Relaxed structures from a DFT study of one Ir atom on free-standing graphene with a single C vacancy, at 4% biaxial tension

They can include metastable forms and reference structures, such as a clean host or a free molecule. Learned potentials proposed many of the starting structures, and made any amorphous part.

A slab (C71Ir, net moment 3 μB), relaxed in r2SCAN+rVV10:
72
Lattice="15.3176 0 0 -7.6588 13.2655 0 0 0 14" pbc="T T F"
C 7.657 0 6.443
C 7.657 1.474 6.447
C -2.559 5.911 6.443
C -0.002 5.916 6.445
C 2.556 5.911 6.444
C 5.104 5.896 6.447
C 10.21 5.896 6.447
C -1.279 6.644 6.442
C 1.275 6.644 6.442
C 3.828 6.633 6.444
C 11.486 6.633 6.443
C -3.821 8.096 6.442
C -1.275 8.109 6.44
C 1.271 8.109 6.441
C 3.817 8.096 6.443
C -5.09 8.817 6.45
C -2.546 8.838 6.441
C -0.002 8.844 6.44
C 2.542 8.838 6.442
C -2.537 10.308 6.444
C -0.002 10.314 6.44
C 2.534 10.308 6.445
C -1.269 11.05 6.441
C 1.265 11.05 6.442
C -1.263 12.525 6.442
C 1.26 12.525 6.443
C 2.575 1.488 6.534
C 5.118 1.474 6.458
C 10.196 1.474 6.459
C 12.739 1.488 6.534
C 3.835 2.216 6.477
C 6.384 2.213 6.451
C 8.929 2.213 6.451
C 11.478 2.216 6.477
C -1.296 3.739 6.471
C 1.292 3.739 6.471
C 3.835 3.697 6.459
C 6.383 3.687 6.452
C 8.931 3.687 6.452
C 11.479 3.697 6.459
C 5.107 4.425 6.451
C 7.657 4.422 6.451
C 10.206 4.425 6.451
C -2.57 4.451 6.451
C -0.002 4.458 6.463
C 2.566 4.451 6.452
C 7.657 5.893 6.452
C 6.38 6.629 6.451
C 8.934 6.629 6.451
C 6.373 8.094 6.458
C 8.941 8.094 6.458
C 5.086 8.817 6.451
C 7.657 8.835 6.476
C -5.07 10.276 6.469
C 5.066 10.276 6.47
C 7.657 10.29 6.534
C -6.331 10.995 6.55
C -3.801 11.037 6.461
C 3.797 11.037 6.462
C 6.327 10.995 6.55
C -3.776 12.517 6.469
C 3.772 12.517 6.47
C 5.025 13.249 6.55
C -2.523 13.264 6.45
C 2.519 13.264 6.451
C -1.303 2.288 6.55
C 1.299 2.288 6.551
C -5.029 13.249 6.55
C -0.002 1.682 6.704
C -6.204 12.425 6.704
C 6.2 12.425 6.703
Ir 15.315 0 7.56
